Relaxed structures from a DFT study of the aqueous equilibrium [In(C2H4NO2)(H2O)4]²⁺ ⇌ [In(C2H4NO2)(OH)(H2O)3]⁺ + H⁺; ligand, in any protonation state: glycinate

They can include metastable forms and fragments. Learned potentials proposed many of the starting structures.

A dissolved species (2 C, 14 H, 1 In, 1 N and 7 O atoms, charge +2, singlet), relaxed in B3LYP-D4 in a continuum of water:
25
pbc="F F F"
In -0.058 1.446 0.704
N -0.014 -3.09 -0.746
C 0.229 -2.206 -1.914
C 0.213 -0.732 -1.538
O 0.018 -0.474 -0.301
O 0.391 0.094 -2.449
H 0.696 -2.956 -0.013
H -0.932 -2.911 -0.316
H -0.548 -2.399 -2.665
H 1.206 -2.46 -2.345
O -0.134 3.225 1.713
O 2.174 1.13 0.962
O -0.403 0.139 2.531
O 0.266 2.427 -1.274
O -2.26 1.391 0.166
H 0.011 -4.08 -1.028
H -0.091 3.066 2.668
H 2.543 1.513 1.777
H 2.453 0.199 0.956
H -0.635 -0.782 2.322
H -1.107 0.461 3.12
H 1.083 2.951 -1.324
H 0.377 1.649 -1.898
H -2.833 1.902 0.762
H -2.644 0.498 0.13

A dissolved species (2 C, 12 H, 1 In, 1 N and 6 O atoms, charge +2, singlet), relaxed in B3LYP-D4 in a continuum of water:
22
pbc="F F F"
In -0.331 0.355 -0.03
N 0.744 -1.47 -0.73
C 1.588 -1.981 0.372
C 1.187 -1.46 1.758
O 1.667 -2.011 2.752
O 0.395 -0.44 1.823
H 0.042 -2.165 -1.002
H 1.306 -1.282 -1.565
H 1.582 -3.079 0.396
H 2.625 -1.652 0.207
O -2.287 -0.714 0.165
O -1.334 2.058 0.955
O 1.452 1.68 -0.306
O -1.046 1.003 -2.022
H -1.039 2.942 0.674
H -2.599 -0.824 1.08
H -1.394 1.912 -2.055
H 1.876 1.959 0.525
H 1.293 2.494 -0.815
H -0.394 0.936 -2.743
H -3.028 -0.319 -0.327
H -2.305 2.059 0.886

A dissolved species (2 C, 14 H, 1 In, 1 N and 7 O atoms, charge +2, singlet), relaxed in B3LYP-D4 in a continuum of water:
25
pbc="F F F"
In 0.723 -1.254 -0.467
N -2.003 3.029 1.966
C -1.459 1.662 2.163
C -0.846 1.116 0.884
O -0.359 -0.057 1.002
O -0.858 1.814 -0.148
H -2.745 3.047 1.253
H -1.273 3.688 1.661
H -0.697 1.699 2.953
H -2.274 1.005 2.494
O 1.144 -2.714 0.908
O 2.594 -0.046 -0.043
O 0.242 0.305 -1.965
O -1.212 -2.171 -1.204
O 1.832 -2.172 -2.225
H -2.404 3.392 2.842
H 1.487 -3.502 0.461
H 2.86 0.562 -0.754
H 3.381 -0.582 0.157
H -0.18 1.036 -1.417
H 1.023 0.687 -2.402
H -1.446 -1.949 -2.121
H -1.244 -3.142 -1.148
H 2.469 -2.862 -1.968
H 1.246 -2.59 -2.881

A dissolved species (2 C, 14 H, 1 In, 1 N and 7 O atoms, charge +2, singlet), relaxed in B3LYP-D4 in a continuum of water:
25
pbc="F F F"
In -1.053 -0.118 -1.153
N 2.917 1.093 2.644
C 2.172 1.589 1.459
C 1.175 0.559 0.954
O 0.502 0.944 -0.059
O 1.082 -0.54 1.532
H 3.445 0.235 2.431
H 2.286 0.875 3.428
H 2.894 1.827 0.666
H 1.644 2.51 1.739
O -1.293 1.367 -2.546
O -2.743 -1.395 -1.965
O -0.781 -1.827 0.237
O -2.556 0.714 0.331
O 0.535 -1.236 -2.324
H 3.59 1.799 2.973
H -1.912 1.076 -3.232
H -2.625 -2.353 -1.84
H -2.909 -1.27 -2.915
H -0.077 -1.491 0.872
H -1.571 -2.028 0.767
H -3.447 0.331 0.252
H -2.303 0.599 1.263
H 0.522 -1.057 -3.28
H 0.504 -2.204 -2.235

A dissolved species (2 C, 14 H, 1 In, 1 N and 7 O atoms, charge +2, singlet), relaxed in B3LYP-D4 in a continuum of water:
25
pbc="F F F"
In 0.388 0.047 0.082
N -1.713 0.817 -0.292
C -2.698 -0.265 -0.133
C -2.21 -1.354 0.825
O -3.031 -2.166 1.272
O -0.953 -1.383 1.089
H -1.795 1.256 -1.213
H -1.879 1.557 0.396
H -3.664 0.118 0.224
H -2.863 -0.748 -1.108
O 2.483 0.526 -0.656
O 1.587 -1.924 0.254
O 1.087 0.453 2.174
O 0.114 -0.762 -2.022
O 0.563 2.395 0.184
H 2.878 -0.159 -1.222
H 2.553 1.355 -1.16
H 2.436 -1.857 0.723
H 1.057 -2.564 0.76
H 1.006 -0.321 2.758
H 2.013 0.743 2.246
H -0.09 -0.091 -2.697
H 0.88 -1.254 -2.364
H 0.45 2.851 -0.667
H 1.401 2.73 0.546

A dissolved species (2 C, 14 H, 1 In, 1 N and 7 O atoms, charge +2, singlet), relaxed in B3LYP-D4 in a continuum of water:
25
pbc="F F F"
In 0.085 0.391 -0.198
N -1.038 -1.571 -0.125
C -0.328 -2.537 0.731
C 1.173 -2.251 0.816
O 1.918 -3.124 1.281
O 1.579 -1.097 0.422
H -2.002 -1.435 0.193
H -1.1 -1.921 -1.085
H -0.474 -3.567 0.378
H -0.725 -2.47 1.755
O -0.787 0.535 1.921
O 1.46 0.604 -1.957
O -0.829 2.446 -0.283
O -1.285 0.569 -2.125
O 1.751 1.646 0.795
H -0.572 3.05 0.434
H 2.343 1.073 1.311
H 1.268 1.357 -2.543
H -0.453 1.288 2.438
H -1.182 -0.154 -2.766
H 1.465 2.347 1.404
H -1.757 0.597 1.966
H -2.237 0.612 -1.934
H -0.671 2.928 -1.114
H 2.398 0.685 -1.715

A dissolved species (2 C, 14 H, 1 In, 1 N and 7 O atoms, charge +2, singlet), relaxed in B3LYP-D4 in a continuum of water:
25
pbc="F F F"
In -0.001 1.033 -1.22
N 0.349 -1.531 2.766
C -0.366 -2.331 1.74
C -0.532 -1.576 0.43
O -0.004 -0.411 0.39
O -1.153 -2.14 -0.485
H 1.29 -1.26 2.45
H 0.455 -2.067 3.638
H -1.355 -2.6 2.135
H 0.202 -3.253 1.559
O 1.149 2.276 0.287
O 0.025 2.444 -2.702
O 1.936 0.028 -1.84
O -1.165 -0.415 -2.467
O -1.995 1.667 -0.341
H -0.156 -0.663 2.994
H -1.249 -1.215 -1.868
H 1.036 1.993 1.211
H 0.934 3.225 0.272
H 0.61 3.175 -2.453
H 2.599 0.631 -2.218
H 2.388 -0.447 -1.121
H -0.694 -0.708 -3.265
H -2.234 2.594 -0.514
H -2.069 1.55 0.622

A dissolved species (2 C, 16 H, 1 In, 1 N and 8 O atoms, charge +2, singlet), relaxed in B3LYP-D4 in a continuum of water:
28
pbc="F F F"
In -0.875 0.272 0.059
N 2.776 -0.628 0.648
C 2.994 -0.657 -0.82
C 1.666 -0.738 -1.568
O 0.651 -1.118 -0.889
O 1.636 -0.408 -2.766
H 2.062 0.124 0.898
H 2.409 -1.524 0.991
H 3.622 -1.522 -1.079
H 3.523 0.259 -1.111
O -0.77 -1.726 1.26
O -0.643 1.072 -2.109
O -2.607 -0.797 -0.799
O -2.152 2.191 -0.176
O 0.775 1.195 0.902
O -2.207 0.585 1.988
H -3.303 -0.211 -1.146
H -1.465 1.069 -2.625
H 0.551 1.656 1.724
H -0.68 -1.618 2.222
H -2.798 -0.162 2.184
H -2.474 2.495 0.689
H -1.684 2.945 -0.572
H 0.013 0.55 -2.626
H -1.672 0.703 2.791
H -3.048 -1.403 -0.179
H 3.655 -0.441 1.145
H 0.046 -2.165 0.961

A dissolved species (2 C, 14 H, 1 In, 1 N and 7 O atoms, charge +2, singlet), relaxed in B3LYP-D4 in a continuum of water:
25
pbc="F F F"
In -0.234 1.345 -0.832
N -0.227 -2.672 1.712
C 1.174 -2.316 1.373
C 1.261 -1.045 0.542
O 2.39 -0.664 0.189
O 0.147 -0.474 0.28
H -0.698 -1.915 2.227
H -0.256 -3.516 2.301
H 1.734 -2.176 2.308
H 1.622 -3.15 0.817
O -0.046 2.352 1.193
O 1.964 1.535 -1.158
O -2.387 0.838 -0.328
O -0.258 -0.027 -2.636
O -0.671 3.051 -1.877
H -0.787 -2.861 0.869
H -0.512 3.203 1.255
H -0.372 1.817 1.938
H 2.336 0.75 -0.654
H 2.351 2.335 -0.764
H -2.534 -0.092 -0.083
H -3.02 1.026 -1.043
H -0.594 -0.924 -2.464
H -0.773 0.311 -3.389
H -1.61 3.269 -1.776

A dissolved species (2 C, 12 H, 1 In, 1 N and 6 O atoms, charge +2, singlet), relaxed in B3LYP-D4 in a continuum of water:
22
pbc="F F F"
In 0.182 -0.265 -0.361
N -1.348 0.451 1.097
C -0.743 1.51 1.932
C 0.79 1.468 1.968
O 1.401 0.783 1.058
O 1.376 2.12 2.836
H -2.192 0.792 0.629
H -1.635 -0.346 1.673
H -1.121 1.466 2.963
H -1.016 2.491 1.513
O 1.906 -0.798 -1.633
O -0.074 1.537 -1.661
O 0.464 -2.233 0.659
O -1.247 -1.262 -1.731
H 2.103 -1.75 -1.691
H 1.867 -0.471 -2.55
H -0.361 1.359 -2.573
H 0.713 2.106 -1.733
H 0.447 -3.011 0.074
H 1.282 -2.306 1.18
H -1.956 -1.762 -1.288
H -0.836 -1.881 -2.361

A dissolved species (2 C, 12 H, 1 In, 1 N and 6 O atoms, charge +2, singlet), relaxed in B3LYP-D4 in a continuum of water:
22
pbc="F F F"
In 1.121 -1.062 -0.012
N -2.565 2.14 0.269
C -2.614 0.669 0.454
C -1.258 0.035 0.278
O -1.143 -1.214 0.408
O -0.246 0.747 0.005
H -3.5 2.552 0.403
H -1.928 2.591 0.942
H -3.313 0.243 -0.278
H -2.988 0.451 1.463
O 1.443 -0.625 2.175
O 2.825 0.315 -0.455
O 0.667 -1.19 -2.221
O 1.967 -2.9 0.206
H 3.647 -0.142 -0.704
H 1.943 -3.374 -0.639
H 1.388 -1.554 -2.763
H 2.253 -1.013 2.55
H 0.427 -0.341 -2.632
H -2.246 2.399 -0.676
H 2.648 0.951 -1.171
H 1.473 0.321 2.4

A dissolved species with 12 outer waters (2 C, 36 H, 1 In, 1 N and 18 O atoms, charge +2, singlet), relaxed in B3LYP-D4 in a continuum of water:
58
pbc="F F F"
In 0.746 -0.256 0.769
N 1.788 -2.169 0.208
C 2.281 -2.843 1.424
C 2.422 -1.919 2.638
O 3.077 -2.31 3.609
O 1.806 -0.783 2.602
H 1.121 -2.771 -0.29
H 2.558 -1.957 -0.431
H 1.559 -3.622 1.716
H 3.247 -3.334 1.246
O -1.065 -1.446 1.286
O -0.321 1.383 1.758
O 2.46 0.985 0.143
O -0.195 0.262 -1.146
H -0.007 2.313 1.512
H -1.848 -0.871 1.09
H 0.386 0.816 -1.73
H 2.735 1.689 0.796
H 2.268 1.437 -0.724
H -0.663 -0.438 -1.68
H -1.115 -2.246 0.683
H -1.274 1.322 1.514
O 2.578 1.337 4.145
H 2.265 0.523 3.679
H 1.815 1.645 4.657
O 0.584 3.779 1.23
H 0.572 4.011 0.275
H 1.528 3.618 1.455
O -0.869 -3.419 -0.459
H -1.165 -2.925 -1.258
H -1.425 -4.23 -0.405
O 3.068 2.837 1.969
H 3.951 3.235 2.002
H 2.937 2.356 2.832
O -1.612 -1.616 -2.403
H -1.501 -1.746 -3.357
H -2.573 -1.42 -2.26
O -2.364 -5.727 -0.187
H -2.329 -6.314 -0.96
H -3.311 -5.563 -0.052
O -5.463 0.494 1.073
H -5.844 -0.399 1.071
H -5.968 0.975 0.398
O 1.576 1.963 -2.183
H 1.229 2.877 -2.065
H 2.082 1.944 -3.031
O 2.993 1.907 -4.531
H 2.623 1.3 -5.192
H 3.908 1.608 -4.412
O -4.246 -1.142 -1.86
H -4.369 -0.74 -0.984
H -4.682 -0.528 -2.473
O 0.519 4.419 -1.511
H -0.377 4.593 -1.841
H 1.027 5.215 -1.735
O -2.758 0.583 0.732
H -3.738 0.575 0.867
H -2.627 0.734 -0.218

A dissolved species with 12 outer waters (2 C, 38 H, 1 In, 1 N and 19 O atoms, charge +2, singlet), relaxed in B3LYP-D4 in a continuum of water:
61
pbc="F F F"
In -0.354 0.197 0.384
N -2.397 1.177 0.235
C -3.493 0.2 0.194
C -3.092 -1.145 0.795
O -3.975 -1.932 1.186
O -1.844 -1.42 0.831
H -2.426 1.809 -0.578
H -2.478 1.768 1.065
H -4.391 0.573 0.705
H -3.762 0 -0.856
O 1.712 0.714 -0.322
O 0.815 -1.79 0.703
O -0.117 0.216 2.627
O -0.713 -0.392 -1.737
O -0.045 2.47 1.019
H 2.152 -0.063 -0.766
H 1.725 1.452 -1
H 1.769 -1.835 0.532
H 0.642 -2.16 1.605
H -0.115 -0.719 2.971
H 0.773 0.593 2.819
H -0.562 0.294 -2.44
H -0.244 -1.22 -2.019
H -0.023 3.159 0.307
H 0.798 2.55 1.503
O -0.082 -2.415 3.178
H 0.387 -2.788 3.961
H -0.968 -2.851 3.136
O -2.187 3.058 -2.085
H -1.503 3.662 -1.707
H -2.887 3.629 -2.433
O -1.271 -3.832 -0.482
H -1.45 -3.033 0.063
H -0.881 -4.469 0.136
O 0.007 4.266 -0.995
H 0.259 5.191 -0.853
H 0.745 3.836 -1.499
O 1.208 -3.455 5.381
H 2.07 -3.855 5.186
H 1.398 -2.789 6.061
O 1.703 2.591 -2.213
H 1.057 2.231 -2.864
H 2.552 2.747 -2.694
O -2.603 -3.568 3.015
H -3.114 -3.072 2.332
H -2.566 -4.479 2.686
O -0.459 1.577 -3.536
H -0.662 1.414 -4.47
H -1.183 2.153 -3.179
O 0.467 -2.754 -2.286
H -0.112 -3.257 -1.654
H 0.322 -3.147 -3.16
O 2.762 -1.531 -1.347
H 3.504 -1.522 -1.969
H 2.035 -2.032 -1.786
O 2.282 1.535 2.338
H 3.142 1.682 2.758
H 2.462 1.201 1.436
O 4.078 3.004 -3.527
H 4.836 2.634 -3.046
H 4.3 3.941 -3.643

A dissolved species (2 C, 11 H, 1 In, 1 N and 6 O atoms, charge +1, singlet), relaxed in B3LYP-D4 in a continuum of water:
21
pbc="F F F"
In -0.777 -0.093 0.12
N 0.493 0.8 -1.526
C 1.919 0.601 -1.204
C 2.183 0.381 0.29
O 1.183 0.074 1.042
O 3.346 0.471 0.7
H 0.27 1.798 -1.584
H 0.265 0.398 -2.439
H 2.53 1.447 -1.547
H 2.278 -0.303 -1.719
O -2.716 -0.311 -0.513
O -0.138 -2.19 -0.561
O -1.373 -0.915 2.151
O -1.179 1.993 0.987
H -2.079 2.108 1.338
H -2.762 -0.2 -1.474
H -0.848 -2.853 -0.523
H -1.992 -1.664 2.112
H 0.601 -2.566 -0.053
H -0.58 2.244 1.711
H -0.624 -1.219 2.691

A dissolved species (2 C, 13 H, 1 In, 1 N and 7 O atoms, charge +1, singlet), relaxed in B3LYP-D4 in a continuum of water:
24
pbc="F F F"
In -0.724 0.497 -0.486
N 0.354 0.758 1.498
C 1.142 -0.298 2.188
C 2.38 -0.757 1.395
O 3.495 -0.663 1.939
O 2.185 -1.235 0.222
H 0.938 1.593 1.385
H -0.399 1.048 2.131
H 0.487 -1.168 2.341
H 1.465 0.073 3.169
O -0.289 -1.682 -0.345
O -1.433 2.416 -0.705
O -2.645 -0.088 0.56
O 1.295 0.698 -1.516
O -1.654 -0.118 -2.475
H -1.114 -0.719 -3.017
H -2.887 -1.025 0.469
H 1.285 0.49 -2.466
H -0.429 -2.179 -1.167
H -0.755 2.968 -1.124
H -1.851 0.646 -3.044
H -3.429 0.418 0.284
H 1.875 0.023 -1.087
H 0.709 -1.696 -0.149

A dissolved species (2 C, 9 H, 1 In, 1 N and 5 O atoms, charge +1, singlet), relaxed in B3LYP-D4 in a continuum of water:
18
pbc="F F F"
In -0.348 -0.647 -0.422
N 1.507 0.467 0.194
C 1.297 1.91 -0.034
C -0.181 2.306 -0.105
O -0.479 3.501 -0.03
O -1.054 1.367 -0.283
H 2.331 0.13 -0.312
H 1.677 0.276 1.187
H 1.738 2.187 -1.003
H 1.784 2.513 0.745
O -2.542 -1.134 -0.423
O -0.328 -1.76 1.51
O -0.056 -1.857 -2.026
H 0.887 -1.868 -2.253
H 0.537 -2.114 1.785
H -3.068 -0.69 0.265
H -2.751 -2.081 -0.35
H -0.952 -2.506 1.556

A dissolved species (2 C, 11 H, 1 In, 1 N and 6 O atoms, charge +1, singlet), relaxed in B3LYP-D4 in a continuum of water:
21
pbc="F F F"
In -0.627 -0.08 0.374
N 0.209 1.62 -0.856
C 1.62 1.34 -1.179
C 1.983 -0.148 -1.096
O 1.175 -0.936 -0.474
O 3.052 -0.52 -1.597
H 0.115 2.517 -0.373
H -0.351 1.692 -1.711
H 1.885 1.709 -2.179
H 2.262 1.856 -0.45
O 0.699 0.576 2.129
O -0.821 -2.101 1.392
O -2.335 0.727 1.177
O -1.714 -0.912 -1.469
H 1.418 -0.041 2.347
H -2.77 0.08 1.753
H -0.346 -2.817 0.936
H -2.636 -1.17 -1.303
H 0.209 0.712 2.957
H -1.29 -1.692 -1.866
H -1.738 -2.412 1.486

A dissolved species (2 C, 11 H, 1 In, 1 N and 6 O atoms, charge +1, singlet), relaxed in B3LYP-D4 in a continuum of water:
21
pbc="F F F"
In 0.466 0.611 -0.251
N -0.468 -1.384 0.176
C -1.815 -1.196 0.75
C -2.431 0.171 0.424
O -1.651 1.097 -0.012
O -3.642 0.329 0.629
H 0.116 -1.949 0.799
H -0.52 -1.893 -0.711
H -2.505 -1.982 0.413
H -1.747 -1.254 1.846
O 0.872 0.754 2.01
O 0.179 0.136 -2.482
O 2.452 -0.496 -0.479
O 1.367 2.422 -0.579
H 1.535 1.43 2.231
H 0.688 0.727 -3.064
H 0.704 3.07 -0.863
H 3.15 0.052 -0.879
H 2.82 -0.806 0.366
H 1.175 -0.061 2.447
H -0.745 0.221 -2.772

A dissolved species (2 C, 13 H, 1 In, 1 N and 7 O atoms, charge +1, singlet), relaxed in B3LYP-D4 in a continuum of water:
24
pbc="F F F"
In 1.11 -0.709 0.273
N -1.9 1.549 0.788
C -2.524 0.922 -0.404
C -1.491 0.122 -1.191
O -0.264 0.46 -1.02
O -1.876 -0.81 -1.915
H -2.613 1.946 1.411
H -1.324 0.812 1.319
H -2.961 1.702 -1.045
H -3.327 0.255 -0.067
O 0.158 -2.466 -0.863
O 2.011 1.341 0.802
O 2.403 -0.593 -1.613
O -0.409 -0.484 1.714
O 2.656 -1.814 1.08
H 3.349 -0.449 -1.443
H -0.599 -2.129 -1.396
H -0.046 -0.479 2.612
H 1.555 2.077 0.357
H 2.482 -1.964 2.022
H -1.261 2.308 0.522
H -0.212 -3.152 -0.282
H 2.134 0.115 -2.223
H 2.949 1.437 0.561

A dissolved species (2 C, 13 H, 1 In, 1 N and 7 O atoms, charge +1, singlet), relaxed in B3LYP-D4 in a continuum of water:
24
pbc="F F F"
In -0.38 0.107 0.224
N 1.436 0.798 -1.019
C 1.213 0.575 -2.454
C 0.248 -0.583 -2.717
O -0.483 -0.971 -1.738
O 0.196 -1.067 -3.859
H 1.654 1.78 -0.834
H 2.242 0.258 -0.692
H 0.751 1.475 -2.888
H 2.152 0.386 -2.993
O -1.241 0.01 2.504
O -2.118 -1.487 0.281
O -1.737 1.62 -0.136
O 0.891 -1.577 1.008
O 0.983 1.332 1.763
H 1.246 -1.432 1.902
H -2.185 0.239 2.527
H -2.162 -2.059 1.065
H -1.566 2.356 0.471
H 0.469 1.367 2.587
H -2.008 -2.082 -0.479
H -1.182 -0.868 2.913
H 0.427 -2.432 1.042
H 1.154 2.257 1.521

A dissolved species (2 C, 11 H, 1 In, 1 N and 6 O atoms, charge +1, singlet), relaxed in B3LYP-D4 in a continuum of water:
21
pbc="F F F"
In 0.29 1.21 -0.828
N -0.935 -2.803 1.823
C 0.346 -2.052 1.83
C 0.315 -0.881 0.873
O -0.721 -0.655 0.186
O 1.341 -0.154 0.784
H -1.727 -2.209 2.107
H -0.895 -3.6 2.473
H 1.156 -2.738 1.546
H 0.535 -1.691 2.85
O -1.696 1.498 -2.024
O -0.351 2.672 0.46
O 1.081 0.292 -2.484
O 2.199 2.507 -0.964
H 2.604 2.535 -1.847
H -2.068 2.393 -1.947
H -1.245 2.452 0.764
H 0.452 -0.367 -2.813
H -1.154 -3.175 0.888
H -1.6 1.334 -2.977
H 2.074 3.434 -0.7

A dissolved species (2 C, 11 H, 1 In, 1 N and 6 O atoms, charge +1, singlet), relaxed in B3LYP-D4 in a continuum of water:
21
pbc="F F F"
In -0.411 -0.276 -0.608
N 1.242 1.237 -0.315
C 1.757 1.142 1.064
C 0.777 0.482 2.04
O -0.214 -0.18 1.551
O 1 0.583 3.253
H 1.995 1.107 -0.995
H 0.849 2.166 -0.492
H 2.663 0.518 1.066
H 2.03 2.131 1.459
O -0.8 -0.543 -2.604
O -1.991 1.371 -0.384
O -1.981 -1.843 -0.127
O 1.172 -1.942 -0.546
H -0.155 -0.048 -3.132
H -2.738 1.296 -1.001
H -2.386 1.428 0.503
H -2.749 -1.832 -0.723
H -2.345 -1.781 0.773
H 0.97 -2.699 -1.121
H 1.314 -2.316 0.34

A dissolved species (2 C, 13 H, 1 In, 1 N and 7 O atoms, charge +1, singlet), relaxed in B3LYP-D4 in a continuum of water:
24
pbc="F F F"
In -0.143 -1.252 0.939
N 0.287 3.173 -2.578
C -0.666 2.257 -1.902
C 0.055 1.257 -1.009
O 1.299 1.316 -0.916
O -0.713 0.432 -0.422
H 0.849 3.706 -1.899
H 0.947 2.66 -3.179
H -1.242 1.725 -2.671
H -1.359 2.86 -1.3
O -2.393 -1.831 1.044
O -0.537 -0.235 2.692
O 2.041 -0.539 0.812
O 0.052 -2.473 -0.712
O 0.452 -3.079 2.279
H 0.267 -3.375 -0.434
H -2.776 -1.78 1.936
H 1.178 -3.623 1.932
H 0.152 0.431 2.834
H 2.364 -0.156 1.645
H -2.573 -2.735 0.734
H -0.212 3.851 -3.17
H 1.943 0.225 0.172
H 0.729 -2.814 3.172

A dissolved species (2 C, 13 H, 1 In, 1 N and 7 O atoms, charge +1, singlet), relaxed in B3LYP-D4 in a continuum of water:
24
pbc="F F F"
In -0.433 -0.812 0.141
N -0.543 1.372 0.729
C 0.628 2.115 1.248
C 1.775 2.337 0.253
O 2.608 3.212 0.568
O 1.853 1.605 -0.788
H -1.269 1.39 1.453
H -0.949 1.882 -0.064
H 1.044 1.557 2.101
H 0.307 3.098 1.622
O 1.809 -0.955 0.432
O -0.238 -2.77 -1.008
O 0.048 0.077 -1.858
O -2.599 -0.654 -0.537
O -0.815 -1.809 1.897
H -1.741 -1.676 2.151
H 2.212 -0.194 -0.04
H 0.764 0.737 -1.589
H -2.712 -0.487 -1.488
H -0.65 -3.52 -0.545
H -0.626 -2.765 -1.9
H -3.134 -1.442 -0.341
H 2.202 -1.757 0.047
H 0.459 -0.541 -2.484

A dissolved species (2 C, 9 H, 1 In, 1 N and 5 O atoms, charge +1, singlet), relaxed in B3LYP-D4 in a continuum of water:
18
pbc="F F F"
In -0.864 -0.118 0.27
N 0.994 1.062 0.745
C 1.756 1.281 -0.499
C 0.908 1.134 -1.766
O 1.364 1.542 -2.836
O -0.241 0.546 -1.663
H 1.569 0.598 1.454
H 0.694 1.954 1.15
H 2.23 2.272 -0.508
H 2.551 0.524 -0.569
O 0.138 -2.013 0.865
O -2.247 -1.435 -0.919
O -2.415 0.397 1.476
H -2.741 -2.088 -0.394
H -2.101 0.995 2.172
H -0.463 -2.764 1.014
H 0.703 -1.955 1.656
H -1.836 -1.933 -1.647

A dissolved species with 12 outer waters (2 C, 35 H, 1 In, 1 N and 18 O atoms, charge +1, singlet), relaxed in B3LYP-D4 in a continuum of water:
57
pbc="F F F"
In -0.639 1.15 -0.828
N 0.432 1.931 -2.653
C 1.836 2.21 -2.304
C 2.349 1.326 -1.168
O 1.483 0.658 -0.496
O 3.565 1.311 -0.913
H -0.012 2.767 -3.04
H 0.402 1.2 -3.385
H 1.931 3.252 -1.963
H 2.5 2.081 -3.171
O -2.718 1.47 -0.939
O -0.897 -0.871 -1.781
O -0.87 0.32 1.233
O -0.267 3.148 0.132
H -1.122 3.423 0.549
H -2.951 1.862 -1.795
H -1.781 -1.235 -1.549
H -1.487 -0.46 1.307
H -0.191 -1.487 -1.441
H 0.416 3.11 0.866
H -0.018 -0.006 1.638
O 1.435 3.035 2.182
H 0.75 2.674 2.788
H 2.126 2.333 2.107
O -2.377 -1.896 1.367
H -3 -1.965 2.106
H -2.924 -1.731 0.558
O 2.377 -1.957 -3.295
H 2.005 -2.162 -2.408
H 2.495 -2.816 -3.727
O 3.367 1.012 1.934
H 2.723 0.283 2.061
H 3.536 1.025 0.967
O -2.88 3.489 0.846
H -2.97 2.716 0.223
H -3.135 3.147 1.716
O -0.85 2.04 3.49
H -1.493 2.765 3.469
H -1.057 1.497 2.7
O 0.174 -3.065 1.519
H -0.772 -2.805 1.473
H 0.209 -3.985 1.874
O -3.493 -1.086 -0.938
H -4.309 -1.284 -1.42
H -3.373 -0.091 -0.948
O 0.407 -5.626 2.493
H -0.009 -6.295 1.926
H -0.002 -5.758 3.364
O 0.77 -0.179 -4.659
H -0.065 -0.629 -4.855
H 1.313 -0.851 -4.181
O 1.259 -2.09 -0.767
H 0.942 -2.554 0.047
H 1.529 -1.194 -0.475
O 1.25 -0.767 2.483
H 0.978 -1.689 2.241
H 1.099 -0.696 3.438

A dissolved species with 12 outer waters (2 C, 37 H, 1 In, 1 N and 19 O atoms, charge +1, singlet), relaxed in B3LYP-D4 in a continuum of water:
60
pbc="F F F"
In 0.45 0.449 -0.318
N 1.497 0.719 -2.312
C 2.92 0.36 -2.214
C 3.448 0.319 -0.781
O 2.602 0.39 0.18
O 4.672 0.179 -0.609
H 1.381 1.688 -2.618
H 1.025 0.115 -2.995
H 3.553 1.047 -2.794
H 3.069 -0.65 -2.624
O -1.543 0.558 -0.936
O 0.622 -1.792 -0.586
O 0.073 0.166 1.83
O 0.447 2.651 0.137
H -0.497 2.926 0.25
H -1.705 0.208 -1.836
H -0.157 -2.272 -0.19
H -0.829 0.472 2.119
H 1.416 -2.158 -0.112
H 0.914 2.891 0.989
H 0.2 -0.769 2.168
O 0.223 -1.847 -3.416
H 0.416 -1.971 -2.465
H -0.703 -1.521 -3.428
O 2.586 -2.862 0.934
H 3.468 -2.438 1.111
H 2.771 -3.8 0.774
O -4.287 -1.978 -1.749
H -4.063 -1.601 -0.867
H -5.194 -1.686 -1.926
O 0.438 -2.348 2.649
H -0.271 -2.731 2.088
H 1.263 -2.57 2.16
O -3.126 -0.921 0.523
H -3.213 -0.436 1.363
H -2.514 -0.336 -0.03
O -1.428 -2.98 0.676
H -1.832 -3.795 0.344
H -2.138 -2.279 0.66
O 1.725 3.295 2.393
H 2.278 2.502 2.615
H 1.094 3.377 3.125
O 4.96 -1.636 1.432
H 4.965 -0.927 0.744
H 5.717 -2.202 1.217
O 3.269 1.071 2.736
H 3.089 0.727 1.829
H 2.864 0.425 3.333
O -2.263 2.77 0.327
H -2.937 3.382 -0.047
H -2.174 1.998 -0.296
O -2.356 -0.777 -3.302
H -2.755 -0.332 -4.065
H -3.102 -1.223 -2.827
O -2.381 1.09 2.457
H -2.499 1.513 3.321
H -2.446 1.816 1.785
O -4.163 4.551 -0.621
H -3.865 5.066 -1.388
H -4.977 4.118 -0.922
